Relaxed crystal structures

SbOI (Pnma), relaxed in r2SCAN+D4:
{"group": "Pnma", "cell": {"a": 12.794, "b": 4.195, "c": 6.253}, "sites": [["Sb", "4c", 0.1026, 0.25, 0.9782], ["O", "4c", 0.9463, 0.25, -0.0006], ["I", "4c", 0.1489, 0.25, 0.4227]]}

SbOBr (Pnma), relaxed in r2SCAN+D4:
{"group": "Pnma", "cell": {"a": 12.21, "b": 4.157, "c": 5.933}, "sites": [["Sb", "4c", 0.1076, 0.25, 0.9757], ["O", "4c", 0.9438, 0.25, -0.0049], ["Br", "4c", 0.1461, 0.25, 0.4082]]}

SbOBr (Pnma), relaxed in r2SCAN+D3:
{"group": "Pnma", "cell": {"a": 12.141, "b": 4.154, "c": 5.91}, "sites": [["Sb", "4c", 0.1083, 0.25, 0.9773], ["O", "4c", 0.9436, 0.25, 0.994], ["Br", "4c", 0.1454, 0.25, 0.4129]]}

SbOF (Pnma), relaxed in r2SCAN+D4:
{"group": "Pnma", "cell": {"a": 10.635, "b": 4.133, "c": 4.613}, "sites": [["Sb", "4c", 0.1228, 0.25, 0.013], ["O", "4c", 0.9366, 0.25, 0.9667], ["F", "4c", 0.1135, 0.25, 0.4415]]}

SbOF (Pnma), relaxed in r2SCAN+D4:
{"group": "Pnma", "cell": {"a": 9.698, "b": 4.056, "c": 5.588}, "sites": [["Sb", "4c", 0.9267, 0.25, 0.2037], ["O", "4c", 0.0174, 0.25, 0.8802], ["F", "4c", 0.0973, 0.25, 0.3914]]}

LaSbTe (Pnma), relaxed in r2SCAN+D4:
{"group": "Pnma", "cell": {"a": 19.361, "b": 4.397, "c": 4.429}, "sites": [["Sb", "4c", 0.0014, 0.25, 0.2779], ["Te", "4c", 0.3135, 0.25, 0.7622], ["La", "4c", 0.1396, 0.25, 0.7636]]}

SbOBr (Pmn21), relaxed in r2SCAN+D4:
{"group": "Pmn2_1", "cell": {"a": 3.781, "b": 8.202, "c": 4.043}, "sites": [["Sb", "2a", 0, 0.1454, 0.06], ["O", "2a", 0, -0.0016, 0.4667], ["Br", "2a", 0, 0.6644, -0.0575]]}

SbOBr (P21), relaxed in r2SCAN+D4:
{"group": "P2_1", "cell": {"a": 4.077, "b": 4.086, "c": 8.068, "beta": 92.71}, "sites": [["Sb", "2a", 0.848, 0.06, 0.1495], ["O", "2a", 0.7792, 0.4481, 0.9989], ["Br", "2a", 0.7438, 0.9257, 0.6588]]}
